Relaxed structures: Fm-3m Pd(100) on C2/c Lu2SiO5(11-1)

20 cells of Pd(100) on 2 of Lu2SiO5(11-1), with [010] along [1-10]; the film is strained by +0.2% and −4.6% in the plane and +3.4% along its normal. The learned potential PET-MAD placed the film on the substrate, for up to three pairs of terminations. DFT then relaxed up to 6 Å on each side of the interface, with the rest of the substrate held and the rest of the film rigid, and the same atoms of each slab alone.

The strained slab of Fm-3m Pd(100) alone (Pd120), relaxed in r2SCAN+rVV10:
120
Lattice="7.7949 0 0 -0.3362 18.6255 0 0 0 23.04" pbc="T T F"
Pd 1.461 1.017 6.527
Pd 5.359 1.018 6.526
Pd 3.372 2.878 6.528
Pd 7.275 2.882 6.527
Pd 1.394 4.744 6.527
Pd 5.287 4.74 6.528
Pd 3.308 6.606 6.527
Pd 7.204 6.602 6.526
Pd 1.324 8.465 6.526
Pd 5.224 8.468 6.527
Pd 3.239 10.327 6.528
Pd 7.139 10.332 6.525
Pd 1.258 12.192 6.528
Pd 5.153 12.191 6.528
Pd 3.173 14.054 6.529
Pd 7.07 14.053 6.528
Pd 1.191 15.915 6.527
Pd 5.089 15.916 6.526
Pd 3.108 17.778 6.526
Pd 7.004 17.779 6.525
Pd 3.408 1.015 8.517
Pd 7.307 1.016 8.518
Pd 1.426 2.88 8.519
Pd 5.322 2.878 8.518
Pd 3.341 4.742 8.519
Pd 7.237 4.741 8.518
Pd 1.357 6.604 8.519
Pd 5.256 6.605 8.518
Pd 3.273 8.466 8.518
Pd 7.171 8.466 8.518
Pd 1.29 10.328 8.519
Pd 5.187 10.328 8.519
Pd 3.205 12.191 8.518
Pd 7.103 12.191 8.52
Pd 1.224 14.054 8.519
Pd 5.12 14.054 8.519
Pd 3.139 15.918 8.518
Pd 7.036 15.917 8.517
Pd 1.157 17.779 8.518
Pd 5.056 17.78 8.517
Pd 1.459 1.016 10.521
Pd 5.357 1.015 10.52
Pd 3.374 2.877 10.521
Pd 7.272 2.878 10.521
Pd 1.392 4.741 10.522
Pd 5.288 4.741 10.521
Pd 3.306 6.604 10.521
Pd 7.204 6.603 10.521
Pd 1.324 8.465 10.522
Pd 5.223 8.466 10.522
Pd 3.239 10.327 10.521
Pd 7.137 10.328 10.521
Pd 1.257 12.191 10.522
Pd 5.154 12.191 10.521
Pd 3.172 14.054 10.521
Pd 7.069 14.054 10.521
Pd 1.189 15.917 10.521
Pd 5.088 15.916 10.521
Pd 3.106 17.779 10.521
Pd 7.003 17.779 10.521
Pd 3.407 1.015 12.517
Pd 7.305 1.015 12.517
Pd 1.425 2.878 12.517
Pd 5.322 2.878 12.517
Pd 3.34 4.74 12.517
Pd 7.238 4.74 12.517
Pd 1.358 6.603 12.517
Pd 5.255 6.603 12.517
Pd 3.273 8.465 12.517
Pd 7.17 8.465 12.517
Pd 1.291 10.328 12.517
Pd 5.188 10.328 12.517
Pd 3.206 12.191 12.517
Pd 7.103 12.191 12.517
Pd 1.223 14.053 12.517
Pd 5.121 14.053 12.517
Pd 3.138 15.916 12.517
Pd 7.036 15.916 12.517
Pd 1.156 17.778 12.517
Pd 5.054 17.778 12.517
Pd 1.453 1.01 14.52
Pd 5.351 1.01 14.52
Pd 3.369 2.873 14.52
Pd 7.266 2.873 14.52
Pd 1.386 4.736 14.52
Pd 5.284 4.736 14.52
Pd 3.301 6.598 14.52
Pd 7.199 6.598 14.52
Pd 1.319 8.461 14.52
Pd 5.216 8.461 14.52
Pd 3.234 10.323 14.52
Pd 7.131 10.323 14.52
Pd 1.252 12.186 14.52
Pd 5.149 12.186 14.52
Pd 3.167 14.048 14.52
Pd 7.064 14.048 14.52
Pd 1.185 15.911 14.52
Pd 5.082 15.911 14.52
Pd 3.1 17.773 14.52
Pd 6.997 17.773 14.52
Pd 3.401 1.011 16.515
Pd 7.299 1.011 16.515
Pd 1.419 2.873 16.515
Pd 5.316 2.873 16.515
Pd 3.334 4.736 16.515
Pd 7.231 4.736 16.515
Pd 1.352 6.598 16.515
Pd 5.249 6.598 16.515
Pd 3.267 8.461 16.515
Pd 7.164 8.461 16.515
Pd 1.285 10.323 16.515
Pd 5.182 10.323 16.515
Pd 3.2 12.186 16.515
Pd 7.097 12.186 16.515
Pd 1.217 14.048 16.515
Pd 5.115 14.048 16.515
Pd 3.132 15.911 16.515
Pd 7.03 15.911 16.515
Pd 1.15 17.773 16.515
Pd 5.047 17.773 16.515
